Relaxed structures from a DFT study of the reaction N(CH3)2* → CH3NCH2* + H* on Si-terminated tetragonal MoSi2(112) precovered with 1.6 N(CH3)2 per nm²

They can include metastable forms and reference structures, such as a clean host or a free molecule. Learned potentials proposed many of the starting structures, and made any amorphous part.

A slab (C4H12Mo24N2Si60), relaxed in rev-vdW-DF2 with the first 48 atoms held:
102
Lattice="12.8556 0 0 -3.222 9.6417 0 0 0 25" pbc="T T F"
Si 3.178 3.18 6
Si 9.606 3.18 6
Si -0.039 6.394 6
Si 6.389 6.394 6
Si 3.172 9.608 6
Si 9.6 9.608 6
Si 5.609 2.397 6.673
Si 12.036 2.397 6.673
Si 2.392 5.611 6.673
Si 8.82 5.611 6.673
Si -0.825 8.825 6.673
Si 5.603 8.825 6.673
Mo 1.581 1.583 7.321
Mo 8.009 1.583 7.321
Mo 4.793 4.797 7.321
Mo 11.22 4.797 7.321
Mo 1.576 8.011 7.321
Mo 8.004 8.011 7.321
Si 3.982 0.769 7.968
Si 10.41 0.769 7.968
Si 0.765 3.983 7.968
Si 7.193 3.983 7.968
Si 3.977 7.197 7.968
Si 10.404 7.197 7.968
Si 3.196 3.199 8.641
Si 9.624 3.199 8.641
Si -0.02 6.413 8.641
Si 6.407 6.413 8.641
Si 3.191 9.627 8.641
Si 9.619 9.627 8.641
Mo 5.597 2.385 9.289
Mo 12.024 2.385 9.289
Mo 2.38 5.599 9.289
Mo 8.808 5.599 9.289
Mo -0.836 8.813 9.289
Mo 5.591 8.813 9.289
Si 1.57 1.571 9.937
Si 7.997 1.571 9.937
Si 4.781 4.785 9.937
Si 11.209 4.785 9.937
Si 1.564 7.999 9.937
Si 7.992 7.999 9.937
Si 4 0.787 10.609
Si 10.428 0.787 10.609
Si 0.784 4.001 10.609
Si 7.212 4.001 10.609
Si 3.995 7.215 10.609
Si 10.423 7.215 10.609
Mo 3.193 3.193 11.253
Mo 9.618 3.192 11.259
Mo -0.032 6.409 11.252
Mo 6.403 6.407 11.26
Mo 3.19 9.616 11.255
Mo 9.61 9.618 11.252
Si 5.611 2.405 11.841
Si 2.398 5.619 11.838
Si 8.819 5.622 11.843
Si 5.598 8.837 11.844
Si 12.044 2.401 11.856
Si -0.817 8.83 11.851
Si 8.01 1.572 12.733
Si 4.791 4.79 12.736
Si 11.24 4.774 12.743
Si 8.015 7.998 12.725
Si 1.58 1.566 12.787
Si 1.562 8.006 12.771
Mo 4.016 0.796 13.149
Mo 10.453 0.811 13.171
Mo 0.802 4.01 13.152
Mo 7.234 4.021 13.167
Mo -2.406 7.24 13.175
Mo 4.016 7.234 13.17
Si -0.03 6.393 13.843
Si 9.62 9.592 13.831
Si 9.641 3.131 13.854
Si 3.197 3.165 13.852
Si 6.425 6.357 13.858
Si 3.195 9.586 13.855
Si 5.733 2.349 14.297
Si 9.07 5.495 14.297
Si 2.453 5.616 14.296
Si 5.82 8.734 14.302
Si -0.601 2.337 14.496
Si -0.723 8.866 14.494
N -0.651 2.353 16.228
N -0.773 8.88 16.224
H 10.957 0.662 16.384
H 3.806 0.838 16.378
H 0.593 4.042 16.376
H -2.156 7.299 16.369
C 3.193 0.196 17.025
C 11.409 1.434 17.023
C 0.004 3.378 17.022
C -1.607 7.996 17.018
H 10.592 1.965 17.549
H 2.507 0.842 17.606
H -0.738 3.993 17.569
H -2.346 8.573 17.607
H -0.994 7.407 17.726
H 0.639 9.321 17.74
H 12.036 0.936 17.786
H 0.682 2.923 17.769
